Trigonal BaRhO6Br from first principles

BaRhO6Br was built from BaRhO6I (P312; itself a constructed crystal) by replacing I by Br.

How was it computed?
We optimised the atoms and lattice with plane-wave r2SCAN in VASP, keeping the symmetry. We then ran the hybrid HSE06 (VASP) on the result.

Computing times, on virtual CPUs of a shared AMD EPYC server
Method | k-points | One run
r2SCAN (VASP) | 6×6×4 | not given
LAK (VASP) | 6×6×4 | not given
TASK (VASP) | 6×6×4 | not given
B1WC (VASP) | 3×3×3 | not given
HSE06 (VASP) | 3×3×3 | not given
PBEsol+DMFT (w2dynamics) | 8×8×6 | 8.4 min on 8 CPUs
One run is the wall time to compute the 9-atom cell from scratch, at fixed geometry with those k-points, plus any analysis of its bands, orbitals and charges, which differs between methods. DMFT's k-points and times are for primitive cells, which can have fewer atoms, and one run covers its bands and all the iterations of its loop.

A machine-learned potential finds that this structure, once disturbed, distorts and gains at least 8 meV per atom. The formation energy's elemental references include the Br2 molecule.

Where are the atoms?
data_BaRhO6Br
_symmetry_space_group_name_H-M 'P312'
_symmetry_Int_Tables_number 149
_cell_length_a 5.111
_cell_length_b 5.111
_cell_length_c 5.794
_cell_angle_alpha 90
_cell_angle_beta 90
_cell_angle_gamma 120
loop_
_atom_site_label
_atom_site_fract_x
_atom_site_fract_y
_atom_site_fract_z
O1 0.636 0.0156 0.3178
Rh1 0.3333 0.6667 0.5
Br1 0.6667 0.3333 0.5
Ba1 0 0 0

What does the calculation predict?
Method | Band gap (eV) | Formation energy (eV/atom) | Volume per atom (Å³) | Bulk modulus (GPa)
r2SCAN | 0.88 | −0.950 | 14.57 | 102
HSE06 | 1.90 | n/a | n/a | n/a

In r2SCAN the gap is indirect; the valence edge is mainly Rh d and O p; the conduction edge is mainly O p and Rh d. In VASP, PBEsol gives a formation energy of −0.987 eV/atom (while in GPAW it gives −0.878 eV/atom). Local-orbital vdW-DF in the program SIESTA disagrees on the volume per atom, giving 16.11 Å³. The machine-learned potential MACE-MPA-0 disagrees on the volume per atom, giving 15.97 Å³. Dynamical mean-field theory (PBEsol+DMFT in w2dynamics; U = 4.5 eV and J = 0.67 eV on Rh d; a static U of 3 eV on Br p and 8 eV on O p) describes the paramagnet at 600 K. Such results depend on U and J, and a gap is typically 0.6 eV off. The paramagnet is an insulator, whose states are 67% Rh d just below the gap and 16% just above. It has a gap of about 1.6 eV and no large unscreened d moment.

What is known of its stability?
At 0 K, PBEsol in the program GPAW finds no imaginary vibration at the zone centre, though the machine-learned potential MACE-MPA-0 finds it unstable, with imaginary vibration at the zone centre (down to 115i cm⁻¹).